Relaxed crystal structures

BaBi2Nb2O9 (I4/mmm), relaxed in HSE06:
{"group": "I4/mmm", "cell": {"a": 3.924, "c": 24.735}, "sites": [["Ba", "2a", 0, 0, 0], ["Bi", "4e", 0, 0, 0.2015], ["Nb", "4e", 0, 0, 0.411], ["O", "2b", 0, 0, 0.5], ["O", "4d", 0, 0.5, 0.25], ["O", "4e", 0, 0, 0.3364], ["O", "8g", 0, 0.5, 0.0817]]}

NaLa2NbO6 (P21/c), relaxed in HSE06:
{"group": "P2_1/n", "cell": {"a": 5.674, "b": 5.967, "c": 8.18, "beta": 90.85}, "sites": [["La", "4e", 0.4822, 0.0595, 0.2552], ["Na", "2a", 0, 0, 0], ["Nb", "2d", 0.5, 0.5, 0], ["O", "4e", 0.2162, 0.3249, 0.052], ["O", "4e", 0.6201, 0.4443, 0.2256], ["O", "4e", 0.3316, 0.775, 0.0734]]}

NaLi2NbO4 (Pmn21), relaxed in HSE06:
{"group": "Pmn2_1", "cell": {"a": 7.135, "b": 5.518, "c": 5.116}, "sites": [["Li", "4b", 0.249, 0.3324, 0.99], ["Na", "2a", 0.5, 0.7882, 0.9745], ["Nb", "2a", 0, 0.8151, -0.0052], ["O", "4b", 0.2113, 0.6648, 0.8679], ["O", "2a", 0, 0.144, 0.9244], ["O", "2a", 0.5, 0.2125, 0.8537]]}

NaLi2NbO4 (Pmn21), relaxed in r2SCAN:
{"group": "Pmn2_1", "cell": {"a": 7.186, "b": 5.484, "c": 5.051}, "sites": [["Li", "4b", 0.2482, 0.3306, 0.99], ["Na", "2a", 0.5, 0.7817, 0.9738], ["Nb", "2a", 0, 0.8163, -0.0036], ["O", "4b", 0.2121, 0.6648, 0.8707], ["O", "2a", 0, 0.1501, 0.9276], ["O", "2a", 0.5, 0.2111, 0.8625]]}

NaLi2NbO4 (I-42m), relaxed in HSE06:
{"group": "I-42m", "cell": {"a": 5.116, "c": 7.441}, "sites": [["Nb", "2a", 0, 0, 0], ["Na", "2b", 0, 0, 0.5], ["Li", "4d", 0, 0.5, 0.25], ["O", "8i", 0.2109, 0.2109, 0.1389]]}

NaLi2NbO4 (Pnma), relaxed in HSE06:
{"group": "Pnma", "cell": {"a": 10.994, "b": 7.216, "c": 5.105}, "sites": [["Li", "8d", 0.1649, 0.499, 0.3016], ["Na", "4c", 0.3929, 0.75, 0.2473], ["Nb", "4c", 0.4064, 0.25, 0.301], ["O", "8d", 0.3309, 0.0403, 0.1779], ["O", "4c", 0.572, 0.25, 0.2353], ["O", "4c", 0.3936, 0.25, 0.6613]]}

Na3Lu2Nb3O12 (Ia-3d), relaxed in HSE06:
{"group": "Ia-3d", "cell": {"a": 13.324}, "sites": [["Na", "24c", 0.125, 0, 0.25], ["Lu", "16a", 0, 0, 0], ["Nb", "24d", 0.375, 0, 0.25], ["O", "96h", 0.0394, 0.0494, 0.6535]]}

NaLi2NbO4 (Pc), relaxed in HSE06:
{"group": "Pn", "cell": {"a": 6.631, "b": 5.927, "c": 5.165, "beta": 89.8}, "sites": [["Nb", "2a", 0, 0.8444, 0], ["Li", "2a", 0.5011, 0.8341, 0.9974], ["Na", "2a", 0.2459, 0.3503, 0.9798], ["Li", "2a", 0.7538, 0.3212, 0.9957], ["O", "2a", 0.2332, 0.715, 0.8741], ["O", "2a", 0.7751, 0.6681, 0.9286], ["O", "2a", 0.9781, 0.1342, 0.8756], ["O", "2a", 0.0211, 0.8522, 0.3547]]}

NaBeNbO4 (I-4), relaxed in HSE06:
{"group": "I-4", "cell": {"a": 5.064, "c": 7.721}, "sites": [["Nb", "2a", 0, 0, 0], ["Na", "2b", 0, 0, 0.5], ["Be", "2c", 0, 0.5, 0.25], ["O", "8g", 0.1349, 0.2715, 0.1306]]}

NaLi2NbO4 (P3121), relaxed in HSE06:
{"group": "P3_121", "cell": {"a": 5.237, "c": 12.748}, "sites": [["Nb", "3b", 0.2314, 0, "5/6"], ["Na", "3a", 0.4416, 0, "1/3"], ["Li", "6c", 0.3497, 0.8975, 0.0859], ["O", "6c", 0.0679, 0.4699, 0.052], ["O", "6c", 0.3231, 0.1828, 0.1835]]}

Na4Li11Nb5O20 (Pmn21), relaxed in HSE06:
{"group": "Pmn2_1", "cell": {"a": 34.956, "b": 5.552, "c": 5.083}, "sites": [["Nb", "2a", 0, 0.8357, 0.996], ["Nb", "4b", 0.1997, 0.8156, 0.9989], ["Nb", "4b", 0.4045, 0.8142, 1.0001], ["Li", "2a", 0, 0.1868, 0.4917], ["Na", "4b", 0.1976, 0.213, 0.4765], ["Na", "4b", 0.4003, 0.2022, 0.4806], ["Li", "4b", 0.0464, 0.3397, 0.9917], ["Li", "4b", 0.148, 0.3337, 0.9936], ["Li", "4b", 0.2496, 0.3331, 0.9941], ["Li", "4b", 0.3524, 0.3312, 0.9944], ["Li", "4b", 0.4529, 0.3316, 0.995], ["O", "4b", 0.0421, 0.6714, 0.8784], ["O", "4b", 0.157, 0.6617, 0.8716], ["O", "4b", 0.243, 0.6664, 0.8749], ["O", "4b", 0.3618, 0.6594, 0.8715], ["O", "4b", 0.4493, 0.6741, 0.8815], ["O", "2a", 0, 0.1517, 0.882], ["O", "4b", 0.1988, 0.1429, 0.9291], ["O", "4b", 0.4023, 0.1406, 0.9304], ["O", "2a", 0, 0.834, 0.3602], ["O", "4b", 0.1992, 0.7886, 0.36], ["O", "4b", 0.4029, 0.7874, 0.3607]]}

Na4Li11Nb5O20 (I-4), relaxed in HSE06:
{"group": "I-4", "cell": {"a": 11.111, "c": 7.916}, "sites": [["Nb", "2a", 0, 0, 0], ["Nb", "8g", 0.4003, 0.7965, -0.0039], ["Li", "2b", 0, 0, 0.5], ["Na", "8g", 0.4027, 0.8012, 0.5117], ["Li", "2c", 0, 0.5, 0.25], ["Li", "2d", 0, 0.5, 0.75], ["Li", "8g", 0.103, 0.1947, 0.2539], ["Li", "8g", 0.2009, 0.9042, 0.2534], ["O", "8g", 0.1304, 0.0426, 0.1306], ["O", "8g", 0.5279, 0.8453, 0.1267], ["O", "8g", 0.2721, 0.7609, 0.134], ["O", "8g", 0.4452, 0.6597, 0.8783], ["O", "8g", 0.3565, 0.9214, 0.855]]}

Na2Nb4O11 (R-3c), relaxed in HSE06:
{"group": "R-3c", "cell": {"a": 6.199, "c": 36.531}, "sites": [["Nb", "18e", 0.3622, 0, 0.25], ["Nb", "6b", 0, 0, 0], ["Na", "12c", 0, 0, 0.3347], ["O", "18e", 0.7536, 0, 0.25], ["O", "12c", 0, 0, 0.0941], ["O", "36f", 0.4229, 0.0568, 0.3025]]}

Na4Li11Nb5O20 (P2/c), relaxed in HSE06:
{"group": "P2/c", "cell": {"a": 26.683, "b": 6.1, "c": 5.164, "beta": 108.45}, "sites": [["Nb", "2e", 0, 0.1562, 0.25], ["Nb", "4g", 0.19, 0.157, 0.2387], ["Nb", "4g", 0.4052, 0.157, 0.2554], ["Li", "2e", 0, 0.629, 0.25], ["Li", "4g", 0.1921, 0.6284, 0.2413], ["Li", "4g", 0.403, 0.6285, 0.2527], ["Li", "4g", 0.0952, 0.8739, 0.2448], ["Li", "4g", 0.0952, 0.4197, 0.2451], ["Na", "4g", 0.2976, 0.8732, 0.2471], ["Na", "4g", 0.2976, 0.3877, 0.247], ["Li", "2f", 0.5, 0.8734, 0.25], ["Li", "2f", 0.5, 0.4225, 0.25], ["O", "4g", 0.0423, 0.107, 1.0018], ["O", "4g", 0.0462, 0.3596, 0.476], ["O", "4g", 0.2334, 0.1114, 0.9944], ["O", "4g", 0.2359, 0.359, 0.4649], ["O", "4g", 0.1484, 0.1056, 0.4891], ["O", "4g", 0.1439, 0.3597, 0.0137], ["O", "4g", 0.4468, 0.1054, 1.0051], ["O", "4g", 0.4513, 0.3596, 0.4806], ["O", "4g", 0.3618, 0.1114, 0.4997], ["O", "4g", 0.3593, 0.359, 0.0293]]}

Li3NbO4 (P2/c), relaxed in HSE06:
{"group": "P2/c", "cell": {"a": 5.111, "b": 6.005, "c": 5.099, "beta": 108.79}, "sites": [["Nb", "2e", 0, 0.1577, 0.25], ["Li", "2e", 0, 0.6285, 0.25], ["Li", "2f", 0.5, 0.8719, 0.25], ["Li", "2f", 0.5, 0.4132, 0.25], ["O", "4g", 0.2231, 0.1089, 0.0026], ["O", "4g", 0.2422, 0.3624, 0.4811]]}
